Relaxed surfaces of MnLiP (P-62m)

Miller indices refer to the conventional cell with roughly a = 6.4 Å, c = 3.8 Å. A slab's termination, or an adsorbate's site, needn't be the most stable one. Unless it was free, the lattice is the bulk crystal's, which may come from another functional.

A (10-12) slab (24 Li, 24 Mn and 24 P atoms), relaxed in r2SCAN with the first 27 atoms held:
72
Lattice="6.2616 0 0 0 11.6782 0 0 0 27.883" pbc="T T F"
P 0.014 2.332 11.386
Li 3.909 2.78 11.535
Li 1.61 4.081 11.97
P 0.025 9.92 11.97
Mn 2.553 9.92 11.97
Li 3.909 5.381 12.404
P 0.014 5.829 12.554
Mn 4.941 0.311 12.661
Mn 1.81 1.426 13.033
P 3.145 7.585 13.14
Li 0.778 8.033 13.29
P 3.156 3.495 13.724
Mn 5.684 3.495 13.724
Li 4.741 9.334 13.724
Li 0.778 10.634 14.159
P 3.145 11.082 14.308
Mn 1.81 5.564 14.415
Mn 4.941 6.679 14.788
P 0.014 1.16 14.895
Li 3.909 1.608 15.045
Li 1.61 2.909 15.479
P 0.025 8.748 15.479
Mn 2.553 8.748 15.479
Li 3.909 4.209 15.913
P 0.014 4.657 16.063
Mn 4.941 10.817 16.17
Mn 1.81 0.253 16.543
Li 0.869 1.192 6.88
P 3.126 1.431 7.683
Mn 1.566 8.507 7.749
Li 3.982 3.644 7.815
P 0.082 3.249 8.057
Li 1.362 5.248 8.14
Mn 4.954 8.967 8.197
P 0.187 10.805 8.19
Mn 2.625 11.114 8.733
Li 3.872 6.578 8.756
Mn 5.134 1.342 8.994
P 6.239 7.076 9.038
Mn 1.799 2.479 9.518
P 3.151 8.8 9.686
P 3.11 4.678 10.013
Li 0.778 9.218 9.962
Mn 5.651 4.588 10.101
Li 4.779 10.572 10.258
Li 0.755 0.112 10.649
P 3.088 0.547 10.939
Mn 1.773 6.674 10.855
Mn 4.948 7.829 11.318
P 3.131 6.43 16.508
Li 0.772 6.807 16.768
Mn 5.725 2.382 17.324
P 3.161 2.448 17.387
Li 4.9 8.054 17.429
Li 0.803 9.484 17.593
P 3.246 9.86 17.703
Mn 1.724 4.363 18.191
Mn 4.62 4.992 18.17
P 0.133 0.05 18.319
Li 3.882 0.443 18.401
Mn 2.576 7.57 18.654
Li 1.831 1.688 19.346
P 6.235 3.454 19.629
Mn 4.94 10.043 19.587
P 0.432 8.325 19.722
Mn 1.86 10.5 19.719
P 3.234 5.714 19.996
Mn 5.539 1.221 20.282
Li 5.797 6.008 20.383
Li 3.828 3.412 20.463
P 3.533 0.109 20.817
Li 2.144 7.486 21.302

A (20-21) slab (30 Li, 30 Mn and 30 P atoms), relaxed in r2SCAN with the first 28 atoms held:
90
Lattice="9.6936 0 0 -4.0447 12.064 0 0 0 25.2519" pbc="T T F"
Mn 3.801 0.167 10.834
P 1.229 0.547 10.806
Mn 1.779 6.199 10.834
P -0.793 6.579 10.806
Li 6.57 0.75 11.529
Li 4.547 6.782 11.529
Mn -0.565 1.945 12.219
Mn -2.588 7.977 12.219
P 1.229 3.933 12.267
P -0.793 9.965 12.267
P 4.671 1.763 12.642
Li 6.57 3.268 12.615
Mn 3.801 4.173 12.562
P 2.649 7.795 12.642
Li 4.547 9.3 12.615
Mn 1.779 10.205 12.562
Li 2.26 1.757 12.655
Li 0.238 7.789 12.655
Mn -1.045 5.252 13.028
P 6.076 5.632 13.001
Mn -3.068 11.284 13.028
P 4.054 11.664 13.001
Li 1.723 5.835 13.723
Li -0.3 11.867 13.723
Mn 6.304 0.998 14.413
Mn 4.282 7.03 14.413
P 8.099 2.986 14.462
P 6.076 9.018 14.462
Li 2.413 2.502 6.992
Li 6.066 9.575 7.708
Li 8.098 3.844 7.776
P 6.567 5.762 7.912
Li 0.569 11.231 7.908
Li 2.724 5.263 7.996
P 4.746 11.728 7.95
P 0.806 3.887 8.134
P -1.285 9.835 8.207
P 4.185 1.563 8.424
Mn 5.359 3.742 8.359
Mn 3.37 9.78 8.374
Mn 0.088 6.195 8.48
P 2.199 7.595 8.512
Mn -2.32 11.943 8.489
Mn 6.675 0.884 8.795
Mn 4.606 6.953 8.861
Li -0.27 1.781 9.086
Li -2.296 7.75 9.134
Mn 2.276 2.979 9.946
Mn 0.258 9.022 9.885
P 1.973 10.902 10.115
P 4.008 4.845 10.159
P 7.465 2.735 10.272
P 5.446 8.749 10.342
Li -0.279 4.188 10.359
Mn 6.68 5.186 10.375
Li -2.299 10.162 10.417
Mn 4.682 11.205 10.433
Li 5.043 2.628 10.542
Li 3.021 8.685 10.569
Li 3.832 2.279 14.747
Li 1.764 8.328 14.707
Mn 0.92 3.2 14.811
Mn -1.124 9.233 14.802
Li 9.151 0.753 14.9
P -0.188 6.85 14.948
Li 7.101 6.806 14.928
P 1.87 0.834 14.973
P 3.363 4.713 15.057
P 1.347 10.794 15.077
Mn 5.818 4.356 15.325
Mn 3.76 10.359 15.418
Li -1.141 4.872 16.216
Li -3.155 10.919 16.217
Mn 1.583 5.914 16.39
Mn -0.421 11.934 16.426
Mn 7.598 2.069 16.649
P 3.101 8.031 16.733
Mn 5.521 8.198 16.719
P 5.144 2.018 16.889
Mn 2.957 3.203 16.911
Mn 0.948 9.237 16.896
P 4.459 11.97 17.108
P 6.453 5.944 17.154
P 0.745 3.812 17.33
Li 4.103 5.897 17.295
P -1.27 9.831 17.32
Li 0.746 1.342 17.403
Li -1.268 7.378 17.408
Li 2.144 11.873 17.521
Li 5.993 3.89 18.313

A (11-21) slab (30 Li, 30 Mn and 30 P atoms), relaxed in r2SCAN with the first 30 atoms held:
90
Lattice="9.6936 0 0 0 11.0766 0 0 0 25.0585" pbc="T T F"
Li 0.238 0 10.748
P 2.649 0 10.734
Li 5.085 5.538 10.748
P 7.496 5.538 10.734
P 6.076 1.844 11.92
P 1.229 3.695 11.92
P 1.229 7.382 11.92
P 6.076 9.233 11.92
Mn 8.648 2.181 12.096
Mn 3.801 3.357 12.096
Mn 3.801 7.72 12.096
Mn 8.648 8.895 12.096
Li 1.723 1.371 12.503
Li 6.57 4.167 12.503
Li 6.57 6.909 12.503
Li 1.723 9.706 12.503
Mn 4.282 0 12.663
Mn 9.128 5.538 12.663
Li 7.107 0 13.138
P 9.518 0 13.124
Li 2.26 5.538 13.138
P 4.671 5.538 13.124
P 3.252 1.844 14.31
P 8.099 3.695 14.31
P 8.099 7.382 14.31
P 3.252 9.233 14.31
Mn 5.824 2.181 14.486
Mn 0.977 3.357 14.486
Mn 0.977 7.72 14.486
Mn 5.824 8.895 14.486
P 1.938 1.911 7.262
P 6.784 3.627 7.262
P 6.784 7.45 7.262
P 1.938 9.165 7.262
Li 7.37 1.39 7.6
Mn 4.665 2.313 7.58
Mn 9.512 3.225 7.58
Li 2.523 4.149 7.6
Li 2.523 6.928 7.6
Mn 9.512 7.851 7.58
Mn 4.665 8.764 7.58
Li 7.37 9.687 7.6
Mn 0.626 0 8.131
Li 3.178 0 8.091
Mn 5.472 5.538 8.131
Li 8.025 5.538 8.091
P 5.541 0 8.23
P 0.694 5.538 8.23
P 8.868 1.808 9.556
P 4.021 3.731 9.556
P 4.021 7.346 9.556
P 8.868 9.269 9.556
Mn 1.82 2.219 9.728
Mn 6.667 3.319 9.728
Mn 6.667 7.758 9.728
Mn 1.82 8.857 9.728
Li 4.563 1.34 10.112
Li 9.41 4.199 10.112
Li 9.41 6.878 10.112
Li 4.563 9.737 10.112
Mn 7.112 0 10.197
Mn 2.265 5.538 10.197
Li 8.597 1.426 14.863
Li 3.75 4.112 14.863
Li 3.75 6.964 14.863
Li 8.597 9.651 14.863
Mn 1.448 0 15.095
Mn 6.295 5.538 15.095
Li 4.32 0 15.543
Li 9.167 5.538 15.543
P 6.715 0 15.66
P 1.868 5.538 15.66
Mn 2.911 1.984 16.73
Mn 7.758 3.554 16.73
Mn 7.758 7.523 16.73
Mn 2.911 9.092 16.73
P 0.406 1.891 16.799
P 5.253 3.648 16.799
P 5.253 7.429 16.799
P 0.406 9.186 16.799
Mn 8.643 0 17.067
Mn 3.797 5.538 17.067
Li 5.64 1.365 17.554
Li 0.793 4.173 17.554
Li 0.793 6.904 17.554
Li 5.64 9.711 17.554
P 3.681 0 17.909
P 8.527 5.538 17.909
Li 1.384 0 18.271
Li 6.23 5.538 18.271

A (11-22) slab (24 Li, 24 Mn and 24 P atoms, net moment 0.9 μB), relaxed in r2SCAN with the first 26 atoms held:
72
Lattice="7.2731 0 0 0 11.0766 0 0 0 27.0273" pbc="T T F"
Mn 6.008 3.357 11.239
Mn 6.008 7.72 11.239
Mn 6.648 0 11.617
P 3.521 3.695 11.918
P 7.167 5.538 11.924
P 3.521 7.382 11.918
Li 4.178 1.371 12.307
Li 4.178 9.706 12.307
Li 4.895 5.538 12.73
Mn 1.43 2.181 12.832
Mn 1.43 8.895 12.832
Mn 2.07 5.538 13.21
P 2.589 0 13.517
P 6.216 1.844 13.511
P 6.216 9.233 13.511
Li 6.874 4.167 13.899
Li 6.874 6.909 13.899
Li 0.317 0 14.323
Mn 4.126 3.357 14.424
Mn 4.126 7.72 14.424
Mn 4.765 0 14.802
P 1.639 3.695 15.104
P 5.285 5.538 15.109
P 1.639 7.382 15.104
Li 2.296 1.371 15.492
Li 2.296 9.706 15.492
Li 2.737 0 6.05
P 2.18 1.828 7.383
Li 3.362 3.96 7.39
Li 3.362 7.116 7.39
P 2.18 9.248 7.383
Mn 0.597 3.322 8.346
Mn 0.597 7.755 8.346
P 1.811 5.538 8.586
Mn 1.671 0 8.811
P 5.392 3.635 8.824
P 5.392 7.441 8.824
Li 6.067 1.371 9.01
Li 6.067 9.706 9.01
Li 6.746 5.538 9.439
Mn 3.425 2.196 9.572
Mn 3.425 8.88 9.572
Mn 4.004 5.538 9.837
P 4.479 0 10.21
P 0.8 1.781 10.426
P 0.8 9.296 10.426
Li 1.532 4.198 10.706
Li 1.532 6.879 10.706
Li 2.264 0 11.237
Li 3.01 5.538 15.906
Mn 6.908 2.199 16
Mn 6.908 8.878 16
Mn 0.184 5.538 16.368
P 4.376 1.87 16.559
P 4.376 9.206 16.559
P 0.917 0 17.003
Li 4.949 4.163 17.011
Li 4.949 6.914 17.011
Li 5.856 0 17.366
Mn 2.067 3.556 17.516
Mn 2.067 7.52 17.516
Mn 3.306 0 17.878
P 3.337 5.538 18.426
P 7.03 3.657 18.467
P 7.03 7.42 18.467
Mn 5.009 2.21 18.821
Mn 5.009 8.866 18.821
Li 0.341 1.356 19.04
Li 0.341 9.721 19.04
Mn 5.622 5.538 19.167
Li 1.161 5.538 19.483
P 5.068 0 19.701

A (11-22) slab (48 Li, 48 Mn and 48 P atoms, net moment 0.4 μB), relaxed in r2SCAN with the first 52 atoms held:
144
Lattice="11.0766 0 0 0 14.5461 0 0 0 27.0273" pbc="T T F"
Mn 3.357 1.265 11.239
Mn 7.72 1.265 11.239
Mn 3.357 8.538 11.239
Mn 7.72 8.538 11.239
Mn 0 0.625 11.617
Mn 0 7.899 11.617
P 5.538 0.106 11.924
P 3.695 3.752 11.918
P 7.382 3.752 11.918
P 5.538 7.379 11.924
P 3.695 11.025 11.918
P 7.382 11.025 11.918
Li 1.371 3.095 12.307
Li 9.706 3.095 12.307
Li 1.371 10.368 12.307
Li 9.706 10.368 12.307
Li 5.538 2.378 12.73
Li 5.538 9.651 12.73
Mn 2.181 5.843 12.832
Mn 8.895 5.843 12.832
Mn 2.181 13.116 12.832
Mn 8.895 13.116 12.832
Mn 5.538 5.203 13.21
Mn 5.538 12.476 13.21
P 1.844 1.057 13.511
P 9.233 1.057 13.511
P 0 4.684 13.517
P 1.844 8.33 13.511
P 9.233 8.33 13.511
P 0 11.957 13.517
Li 4.167 0.399 13.899
Li 6.909 0.399 13.899
Li 4.167 7.672 13.899
Li 6.909 7.672 13.899
Li 0 6.956 14.323
Li 0 14.229 14.323
Mn 3.357 3.148 14.424
Mn 7.72 3.148 14.424
Mn 3.357 10.421 14.424
Mn 7.72 10.421 14.424
Mn 0 2.508 14.802
Mn 0 9.781 14.802
P 5.538 1.988 15.109
P 3.695 5.634 15.104
P 7.382 5.634 15.104
P 5.538 9.261 15.109
P 3.695 12.908 15.104
P 7.382 12.908 15.104
Li 1.371 4.977 15.492
Li 9.706 4.977 15.492
Li 1.371 12.25 15.492
Li 9.706 12.25 15.492
Li 11.074 4.546 6.038
Li 0.003 11.819 6.038
Li 3.962 3.909 7.388
Li 7.119 3.911 7.387
P 1.829 5.085 7.377
P 9.248 5.091 7.381
Li 3.958 11.184 7.387
Li 7.115 11.182 7.388
P 1.829 12.365 7.381
P 9.247 12.358 7.377
Mn 3.317 6.675 8.342
Mn 7.756 6.677 8.345
Mn 3.321 13.95 8.345
Mn 7.759 13.948 8.342
P 5.538 5.463 8.584
P 5.538 12.736 8.584
P 3.638 1.883 8.827
P 7.444 1.881 8.821
Mn 0.004 5.605 8.803
P 3.633 9.154 8.821
P 7.439 9.156 8.827
Mn 11.073 12.878 8.803
Li 1.372 1.21 9.013
Li 9.707 1.212 9.013
Li 1.37 8.485 9.013
Li 9.704 8.483 9.013
Li 5.541 0.527 9.436
Li 5.535 7.8 9.436
Mn 2.196 3.848 9.567
Mn 8.882 3.852 9.57
Mn 2.195 11.125 9.57
Mn 8.88 11.122 9.567
Mn 5.544 3.27 9.829
Mn 5.532 10.543 9.829
P 0.002 2.797 10.221
P 11.075 10.07 10.221
P 1.778 6.476 10.419
P 9.294 6.479 10.428
P 9.299 13.749 10.419
P 1.782 13.752 10.428
Li 4.197 5.74 10.704
Li 6.879 5.741 10.706
Li 4.197 13.014 10.706
Li 6.88 13.014 10.704
Li 0.001 5.019 11.235
Li -0.001 12.292 11.235
Mn 2.242 0.382 15.853
Mn 8.589 0.444 15.888
Mn 2.487 7.717 15.888
Mn 8.835 7.655 15.853
Li 5.554 4.32 15.967
Li 5.523 11.593 15.967
P 9.285 2.746 16.39
P 1.792 10.019 16.39
Mn 5.494 7.063 16.468
Mn 5.583 14.336 16.468
P 1.922 2.883 16.677
P 9.154 10.156 16.677
Li 6.957 2.486 16.987
Li 4.12 9.759 16.987
Li 10.941 1.22 17.211
Li 0.135 8.493 17.211
Li 4.219 2.292 17.254
Li 6.858 9.565 17.254
Mn 3.223 5.057 17.362
Mn 7.853 12.33 17.362
P 10.291 6.266 17.473
P 0.785 13.539 17.473
Mn 7.859 5.491 17.69
Mn 3.217 12.764 17.69
Mn 11.013 3.857 17.855
Mn 0.063 11.13 17.855
P 3.257 7.173 18.349
P 7.82 14.446 18.349
P 4.172 0.293 18.638
Mn 8.84 2.123 18.648
P 6.905 7.566 18.638
Mn 2.236 9.396 18.648
Mn 1.908 1.269 18.694
Mn 9.169 8.542 18.694
P 7 3.665 19.169
Li 5.408 5.625 19.226
P 4.077 10.938 19.169
Li 5.669 12.898 19.226
Mn 6.146 1.415 19.34
Li 0.852 7.029 19.286
Mn 4.931 8.688 19.34
Li 10.225 14.302 19.286
P 10.965 2.283 19.704
P 0.111 9.557 19.704
Li 9.256 4.067 20.339
Li 1.821 11.34 20.339
